Relaxed structures: P21/c Ba2TiO4(10-1) on Pna21 LiB3O5(100)

1 cell of Ba2TiO4(10-1) on 2 of LiB3O5(100), with [010] along [010]; the film is strained by −1.5% and −4.3% in the plane and +2.9% along its normal. The learned potential PET-MAD placed the film on the substrate, for up to three pairs of terminations. DFT then relaxed up to 6 Å on each side of the interface, with the rest of the substrate held and the rest of the film rigid, and the same atoms of each slab alone.

The interface (60 B, 24 Ba, 20 Li, 148 O and 12 Ti atoms), relaxed in r2SCAN+rVV10:
264
Lattice="0 7.3279 0 -10.336 0 0 0 0 53.76" pbc="T T F"
O -6.656 0.762 7.233
O -1.488 0.762 7.233
B -6.922 2.059 7.7
B -1.754 2.059 7.7
B -7.367 7.091 7.806
B -2.199 7.091 7.806
O -6.081 3.017 7.923
O -0.913 3.017 7.923
O -8.274 2.289 8.136
O -3.106 2.289 8.136
O -6.753 5.865 8.067
O -1.584 5.865 8.067
O -8.626 7.278 8.324
O -3.458 7.278 8.324
Li -7.58 4.109 8.459
Li -2.413 4.109 8.459
B -8.872 1.24 8.774
B -3.704 1.24 8.774
B -5.917 6.055 9.156
B -0.749 6.055 9.156
O -10.122 5.122 9.466
O -4.954 5.122 9.466
Li -5.272 3.164 9.589
Li -0.104 3.164 9.589
O -9.539 1.462 9.926
O -4.37 1.462 9.926
O -6.074 7.159 9.904
O -0.906 7.159 9.904
B -9.102 5.503 10.334
B -3.934 5.503 10.334
O -8.077 4.605 10.366
O -2.909 4.605 10.366
B -10.151 0.372 10.708
B -4.983 0.372 10.708
O -9.148 6.656 11.046
O -3.98 6.656 11.046
O -6.554 2.988 11.208
O -1.386 2.988 11.208
B -7.481 4.081 11.588
B -2.313 4.081 11.588
O -5.53 0.922 11.937
O -0.362 0.922 11.937
B -6.545 1.84 11.924
B -1.377 1.84 11.924
O -6.726 5.173 12.241
O -1.558 5.173 12.241
O -8.534 3.636 12.497
O -3.366 3.636 12.497
Li -7.76 6.838 12.518
Li -2.592 6.838 12.518
O -7.607 1.467 12.736
O -2.439 1.467 12.736
B -8.509 2.453 13.145
B -3.341 2.453 13.145
B -5.925 4.875 13.304
B -0.757 4.875 13.304
O -10.191 5.861 13.712
O -5.023 5.861 13.712
Li -5.176 0.49 13.931
Li -0.008 0.49 13.931
O -5.95 3.692 13.952
O -0.782 3.692 13.952
O -9.31 2.155 14.208
O -4.142 2.155 14.208
B -9.118 5.494 14.517
B -3.95 5.494 14.517
O -8.104 6.413 14.513
O -2.935 6.413 14.513
B -10.063 3.248 14.865
B -4.895 3.248 14.865
O -9.113 4.335 15.224
O -3.945 4.335 15.224
O -6.529 0.671 15.376
O -1.361 0.671 15.376
B -7.479 6.912 15.735
B -2.311 6.912 15.735
B -6.534 1.83 16.082
B -1.366 1.83 16.082
O -5.519 2.749 16.087
O -0.351 2.749 16.087
O -6.726 5.818 16.392
O -1.558 5.818 16.392
O -8.534 0.028 16.648
O -3.366 0.028 16.648
Li -7.76 4.154 16.669
Li -2.592 4.154 16.669
O -7.607 2.197 16.888
O -2.439 2.197 16.888
B -8.509 1.211 17.296
B -3.341 1.211 17.296
B -5.925 6.116 17.455
B -0.757 6.116 17.455
O -10.191 5.131 17.863
O -5.023 5.131 17.863
Li -5.176 3.174 18.082
Li -0.008 3.174 18.082
O -5.95 7.3 18.103
O -0.782 7.3 18.103
O -9.31 1.51 18.359
O -4.142 1.51 18.359
O -8.104 4.579 18.664
O -2.935 4.579 18.664
B -9.118 5.498 18.668
B -3.95 5.498 18.668
B -10.063 0.416 19.016
B -4.895 0.416 19.016
O -9.113 6.657 19.375
O -3.945 6.657 19.375
O -6.529 2.993 19.527
O -1.361 2.993 19.527
B -7.479 4.08 19.886
B -2.311 4.08 19.886
O -5.519 0.915 20.238
O -0.351 0.915 20.238
B -6.534 1.834 20.233
B -1.366 1.834 20.233
O -6.726 5.173 20.543
O -1.558 5.173 20.543
O -8.534 3.636 20.799
O -3.366 3.636 20.799
Li -7.76 6.838 20.82
Li -2.592 6.838 20.82
O -7.607 1.467 21.039
O -2.439 1.467 21.039
B -8.509 2.453 21.447
B -3.341 2.453 21.447
B -5.925 4.875 21.606
B -0.757 4.875 21.606
O -10.191 5.861 22.014
O -5.023 5.861 22.014
Li -5.176 0.49 22.233
Li -0.008 0.49 22.233
O -5.95 3.692 22.254
O -0.782 3.692 22.254
O -9.311 2.157 22.508
O -4.14 2.158 22.507
B -9.124 5.481 22.823
O -8.106 6.395 22.813
B -3.963 5.49 22.851
O -2.93 6.386 22.854
B -4.915 3.238 23.149
B -10.065 3.251 23.169
O -9.122 4.328 23.53
O -3.983 4.333 23.573
O -6.576 0.653 23.717
O -1.381 0.695 23.68
B -7.58 6.938 24.054
B -2.299 6.924 24.069
O -5.549 2.725 24.348
B -6.569 1.819 24.41
B -1.361 1.836 24.407
O -0.365 2.763 24.391
O -1.492 5.886 24.729
O -6.938 5.862 24.837
O -8.688 0.117 24.859
O -3.378 0.038 24.951
Li -2.365 4.19 24.995
O -7.61 2.192 25.248
Li -7.893 4.134 25.19
O -2.408 2.178 25.263
B -8.558 1.229 25.601
B -3.355 1.212 25.604
Li -4.667 3.462 25.811
B -0.719 6.116 25.832
B -6.204 6.157 25.94
O -10.183 5.089 26.19
O -5.418 5.127 26.439
O -6.141 0.056 26.524
O -4.252 1.574 26.579
O -0.795 7.232 26.604
O -9.289 1.463 26.731
Li -0.08 3.153 26.672
O -3.202 4.557 26.687
B -4.106 5.5 26.861
B -9.072 5.331 27.034
O -8.181 4.372 27.205
B -4.973 0.47 27.308
B -10.017 0.357 27.437
O -3.986 6.709 27.491
O -9.044 6.543 27.699
O -1.221 3.322 28.212
O -5.304 0.904 28.64
O -0.017 0.819 28.737
Ba -3.723 3.115 28.907
Ba -7.854 1.276 29.25
Ba -0.985 5.776 29.463
Ti -0.726 2.41 29.618
O -2.446 0.843 29.743
Ti -3.967 7.217 29.725
Ba -7.402 4.86 29.786
O -3.614 5.444 29.855
O -9.482 3.258 30.037
O -1.75 3.226 30.94
O -6.832 2.65 31.119
O -8.679 6.614 31.126
O -4.549 0.172 31.358
O -1.112 6.266 32.12
O -6.214 5.107 32.289
Ba -3.453 5.024 32.504
Ti -9.842 6.959 32.544
Ba -6.559 0.225 32.749
Ba -2.525 1.345 32.716
Ti -6.361 3.381 32.713
Ba -9.942 3.786 32.67
O -10.025 1.355 32.838
O -4.761 2.73 33.225
O -7.531 2.993 34.067
O -1.883 3.689 34.24
O -9.363 6.24 34.169
O -3.711 6.927 34.345
O -6.45 7.278 35.275
O -1.226 1.179 35.516
Ba -8.809 1.274 35.601
Ba -1.338 6.075 35.712
Ti -4.843 6.58 35.724
Ba -4.913 2.41 35.825
Ti -1.396 2.916 35.823
Ba -7.787 4.948 35.93
O -5.051 4.845 36.028
O -10.135 3.668 36.26
O -2.533 3.222 37.201
O -4.36 0.054 37.296
O -7.247 2.545 37.374
O -9.066 6.701 37.47
O -1.466 6.252 38.406
O -6.557 5.084 38.646
Ba -3.817 4.977 38.737
Ba -6.697 0.19 38.845
Ti -10.208 7.011 38.844
Ti -6.761 3.346 38.946
Ba -10.265 3.851 38.956
Ba -2.795 1.321 39.067
O -0.045 1.42 39.148
O -5.151 2.65 39.392
O -7.889 2.993 40.326
O -9.721 6.24 40.427
O -2.241 3.689 40.499
O -4.068 6.927 40.603
O -6.856 7.29 41.457
O -1.591 1.183 41.819
Ba -9.158 1.271 41.918
Ti -5.269 6.56 41.906
Ba -5.379 2.376 42.035
Ba -1.714 6.074 42.015
Ti -1.796 2.918 42.1
O -5.493 4.838 42.32
Ba -8.22 4.994 42.349
O -0.208 3.621 42.642
O -3.042 3.223 43.402
O -4.694 7.31 43.444
O -7.538 2.642 43.538
O -9.67 6.815 43.876
Ba -4.387 4.996 44.742
O -2.087 6.132 44.708
Ba -3.353 1.296 45.086
Ti -7.046 3.135 45.224
O -7.087 4.963 45.173
Ti -0.544 6.902 45.249
Ba -10.297 3.562 45.41
O -5.332 2.687 45.565
O -0.927 1.279 45.731
Ba -7.911 7.128 46.145
O -8.231 2.361 46.317
O -10.073 5.946 46.536

The strained slab of P21/c Ba2TiO4(10-1) alone (24 Ba, 48 O and 12 Ti atoms), relaxed in r2SCAN+rVV10:
84
Lattice="0 7.3279 0 -10.336 0 0 0 0 32" pbc="T T F"
O -1.629 3.85 6.823
O -3.356 0.143 7.011
Ba -3.789 2.696 7.393
O -0.344 1.247 7.684
O -6.271 7.217 7.725
Ba -1.3 6.274 7.937
Ti -0.772 2.957 8.114
Ti -4.567 6.752 8.111
Ba -8.234 1.323 8.213
O -4.543 4.932 8.255
O -9.579 3.799 8.614
Ba -7.263 4.945 8.591
O -1.972 3.077 9.5
O -4.098 7.322 9.782
O -6.915 2.626 9.865
O -8.56 6.733 9.91
O -1.074 6.284 10.686
Ba -3.419 4.939 11.004
O -6.168 5.09 11.03
Ti -9.821 6.998 11.217
Ba -6.238 0.227 11.303
Ba -9.933 3.836 11.327
Ba -2.458 1.309 11.44
Ti -6.361 3.36 11.421
O -10.034 1.397 11.521
O -4.766 2.638 11.872
O -7.557 2.982 12.724
O -9.389 6.229 12.825
O -1.909 3.679 12.897
O -3.737 6.917 13.001
O -6.476 7.268 13.931
O -1.252 1.169 14.172
Ba -8.835 1.264 14.257
Ba -1.364 6.064 14.368
Ti -4.869 6.57 14.38
Ba -4.939 2.4 14.481
Ti -1.422 2.905 14.479
Ba -7.813 4.937 14.586
O -5.077 4.834 14.685
O -10.161 3.657 14.916
O -2.559 3.212 15.858
O -4.386 0.043 15.953
O -7.273 2.535 16.03
O -9.092 6.69 16.126
O -1.492 6.242 17.063
O -6.583 5.073 17.302
Ba -3.843 4.966 17.393
Ba -6.723 0.18 17.501
Ti -10.234 7.001 17.5
Ti -6.787 3.336 17.602
Ba -10.291 3.84 17.613
Ba -2.821 1.31 17.723
O -0.071 1.409 17.805
O -5.177 2.64 18.048
O -7.915 2.982 18.982
O -9.747 6.229 19.084
O -2.267 3.679 19.155
O -4.094 6.917 19.259
O -6.882 7.279 20.113
O -1.617 1.173 20.476
Ba -9.184 1.261 20.574
Ti -5.295 6.55 20.562
Ba -5.405 2.366 20.691
Ba -1.74 6.063 20.672
Ti -1.822 2.907 20.756
O -5.519 4.827 20.977
Ba -8.246 4.984 21.005
O -0.234 3.61 21.298
O -3.068 3.213 22.058
O -4.721 7.3 22.1
O -7.564 2.631 22.194
O -9.696 6.805 22.532
Ba -4.413 4.985 23.398
O -2.113 6.122 23.364
Ba -3.378 1.286 23.743
O -7.113 4.952 23.829
Ti -7.072 3.124 23.88
Ti -0.571 6.892 23.905
Ba -10.323 3.552 24.066
O -5.358 2.677 24.222
O -0.953 1.268 24.387
Ba -7.937 7.117 24.802
O -8.257 2.35 24.973
O -10.099 5.936 25.192

The interface (60 B, 24 Ba, 20 Li, 148 O and 12 Ti atoms), relaxed in r2SCAN+rVV10:
264
Lattice="0 7.3279 0 -10.336 0 0 0 0 56" pbc="T T F"
O -6.546 5.808 6.971
O -1.378 5.808 6.971
Li -8.003 4.88 7.196
Li -2.835 4.88 7.196
B -5.719 6.177 7.877
B -0.551 6.177 7.877
O -9.59 5.587 8.052
O -4.422 5.587 8.052
O -5.987 7.164 8.883
O -0.819 7.164 8.883
B -8.953 5.574 9.264
B -3.785 5.574 9.264
O -8.029 4.622 9.438
O -2.861 4.622 9.438
B -5.227 7.316 9.981
B -0.059 7.316 9.981
O -9.251 6.553 10.217
O -4.083 6.553 10.217
O -6.539 3.004 10.331
O -1.371 3.004 10.331
B -7.462 4.096 10.659
B -2.294 4.096 10.659
B -6.606 1.834 10.944
B -1.438 1.834 10.944
O -5.566 0.892 10.963
O -0.398 0.892 10.963
O -6.707 5.192 11.343
O -1.539 5.192 11.343
O -8.521 3.664 11.587
O -3.353 3.664 11.587
O -7.682 1.442 11.738
O -2.514 1.442 11.738
Li -7.874 6.777 11.669
Li -2.706 6.777 11.669
B -8.53 2.467 12.195
B -3.362 2.467 12.195
B -5.915 4.878 12.401
B -0.747 4.878 12.401
O -10.186 5.87 12.816
O -5.018 5.87 12.816
Li -5.172 0.508 13.058
Li -0.004 0.508 13.058
O -5.946 3.704 13.059
O -0.778 3.704 13.059
O -9.314 2.164 13.276
O -4.146 2.164 13.276
B -9.118 5.494 13.613
B -3.95 5.494 13.613
O -8.104 6.413 13.609
O -2.935 6.413 13.609
B -10.063 3.248 13.96
B -4.895 3.248 13.96
O -9.113 4.335 14.319
O -3.945 4.335 14.319
O -6.529 0.671 14.472
O -1.361 0.671 14.472
B -7.479 6.912 14.831
B -2.311 6.912 14.831
B -6.534 1.83 15.178
B -1.366 1.83 15.178
O -5.519 2.749 15.182
O -0.351 2.749 15.182
O -6.726 5.818 15.488
O -1.558 5.818 15.488
O -8.534 0.028 15.744
O -3.366 0.028 15.744
Li -7.76 4.154 15.765
Li -2.592 4.154 15.765
O -7.607 2.197 15.983
O -2.439 2.197 15.983
B -8.509 1.211 16.392
B -3.341 1.211 16.392
B -5.925 6.116 16.55
B -0.757 6.116 16.55
O -10.191 5.131 16.959
O -5.023 5.131 16.959
Li -5.176 3.174 17.177
Li -0.008 3.174 17.177
O -5.95 7.3 17.198
O -0.782 7.3 17.198
O -9.31 1.51 17.455
O -4.142 1.51 17.455
O -8.104 4.579 17.76
O -2.935 4.579 17.76
B -9.118 5.498 17.764
B -3.95 5.498 17.764
B -10.063 0.416 18.111
B -4.895 0.416 18.111
O -9.113 6.657 18.47
O -3.945 6.657 18.47
O -6.529 2.993 18.623
O -1.361 2.993 18.623
B -7.479 4.08 18.982
B -2.311 4.08 18.982
O -5.519 0.915 19.333
O -0.351 0.915 19.333
B -6.534 1.834 19.329
B -1.366 1.834 19.329
O -6.726 5.173 19.639
O -1.558 5.173 19.639
O -8.534 3.636 19.895
O -3.366 3.636 19.895
Li -7.76 6.838 19.916
Li -2.592 6.838 19.916
O -7.607 1.467 20.134
O -2.439 1.467 20.134
B -8.509 2.453 20.543
B -3.341 2.453 20.543
B -5.925 4.875 20.701
B -0.757 4.875 20.701
O -10.191 5.861 21.11
O -5.023 5.861 21.11
Li -5.176 0.49 21.328
Li -0.008 0.49 21.328
O -5.95 3.692 21.35
O -0.782 3.692 21.35
O -9.31 2.155 21.606
O -4.142 2.155 21.606
B -9.118 5.494 21.915
B -3.95 5.494 21.915
O -8.104 6.413 21.911
O -2.935 6.413 21.911
B -10.063 3.248 22.262
B -4.895 3.248 22.262
O -9.113 4.335 22.621
O -3.945 4.335 22.621
O -6.529 0.671 22.774
O -1.361 0.671 22.774
B -7.479 6.912 23.133
B -2.311 6.912 23.133
B -6.534 1.83 23.48
B -1.366 1.83 23.48
O -5.519 2.749 23.484
O -0.351 2.749 23.484
O -6.712 5.815 23.787
O -1.581 5.821 23.832
O -8.531 0.035 24.038
O -3.365 0.041 24.034
Li -7.75 4.171 24.017
Li -2.569 4.157 23.99
O -7.612 2.209 24.264
O -2.424 2.203 24.301
B -8.518 1.224 24.679
B -3.324 1.206 24.708
B -5.915 6.109 24.86
B -0.793 6.125 24.915
O -5.061 5.092 25.334
Li -5.247 3.126 25.429
O -10.277 5.103 25.374
Li -0.195 3.108 25.523
O -5.917 7.311 25.457
O -0.786 7.325 25.511
O -9.318 1.547 25.731
O -4.116 1.516 25.768
O -8.089 4.637 26.039
B -9.169 5.535 26.105
B -4.034 5.472 26.203
O -3.023 4.508 26.293
B -10.056 0.439 26.44
B -4.898 0.416 26.42
O -9.1 6.696 26.73
O -6.667 2.941 26.82
O -3.993 6.656 26.8
O -1.525 2.846 27.049
B -7.79 3.741 27.03
B -2.71 3.546 27.228
O -5.557 0.937 27.596
B -6.57 1.818 27.644
O -0.262 0.911 27.672
B -1.234 1.779 27.943
O -8.591 3.651 28.112
O -3.557 3.276 28.256
O -7.482 1.637 28.631
B -8.509 2.552 28.997
O -2.01 1.652 29.066
B -3.287 2.216 29.168
Li -5.877 1.005 29.748
Li -8.91 0.286 29.944
O -9.337 2.242 29.953
O -4.138 1.839 30.099
O -9.752 6.067 30.645
O -7.13 0.378 31.022
O -6.847 3.399 31.047
O -2.28 5.343 31.627
Ba -0.532 2.919 31.876
Ba -4.437 3.903 31.892
Ti -0.693 6.189 31.89
Ti -7.23 1.933 32.015
Ba -7.782 5.522 32.078
Ba -3.637 0.332 32.373
O -1.002 0.55 32.41
O -5.701 1.828 32.963
O -8.605 2.243 33.218
O -10.298 5.333 33.372
O -2.913 2.734 33.633
O -4.791 5.772 33.733
O -7.577 6.307 34.69
Ba -9.872 0.36 34.868
O -2.382 0.213 34.979
Ba -2.363 5.102 35.069
Ti -5.964 5.608 35.13
Ti -2.501 1.963 35.233
Ba -6.024 1.469 35.396
Ba -8.92 3.968 35.378
O -6.233 3.912 35.523
O -0.89 2.668 35.695
O -3.666 2.336 36.59
O -5.498 6.417 36.692
O -8.353 1.639 36.763
O -10.181 5.729 36.868
O -2.584 5.378 37.798
O -7.696 4.149 38.039
Ba -4.943 4.054 38.124
Ti -0.977 6.076 38.247
Ba -7.808 6.582 38.235
Ti -7.866 2.413 38.346
Ba -1.047 2.918 38.348
Ba -3.921 0.381 38.453
O -1.186 0.484 38.551
O -6.269 1.661 38.783
O -9.003 2.106 39.724
O -0.494 5.275 39.819
O -3.381 2.783 39.896
O -5.2 5.956 39.993
O -7.936 6.404 40.929
O -2.691 0.245 41.169
Ba -10.287 0.352 41.26
Ba -2.831 5.138 41.367
Ti -6.342 5.645 41.367
Ba -6.399 1.478 41.479
Ti -2.895 1.982 41.469
Ba -9.265 4.008 41.59
O -6.515 3.909 41.671
O -1.285 2.678 41.915
O -4.023 2.336 42.848
O -8.711 1.639 43.022
O -5.855 6.417 42.95
O -0.203 5.729 43.126
O -2.99 5.367 43.979
O -8.061 4.145 44.342
Ba -5.292 4.057 44.44
Ti -1.403 6.096 44.428
Ba -8.184 6.582 44.538
Ti -8.266 2.411 44.623
Ba -1.513 2.952 44.558
O -1.627 0.491 44.843
Ba -4.355 0.334 44.872
O -6.678 1.708 45.165
O -9.512 2.105 45.925
O -0.829 5.346 45.966
O -3.672 2.687 46.061
O -5.804 5.841 46.399
O -8.557 6.524 47.231
Ba -0.521 0.333 47.265
Ba -9.823 4.032 47.609
O -3.221 0.366 47.696
Ti -3.18 2.193 47.747
Ti -7.014 5.754 47.772
Ba -6.431 1.766 47.932
O -1.467 2.641 48.088
O -7.397 4.05 48.254
Ba -4.045 5.529 48.668
O -4.365 2.968 48.84
O -6.207 6.71 49.059
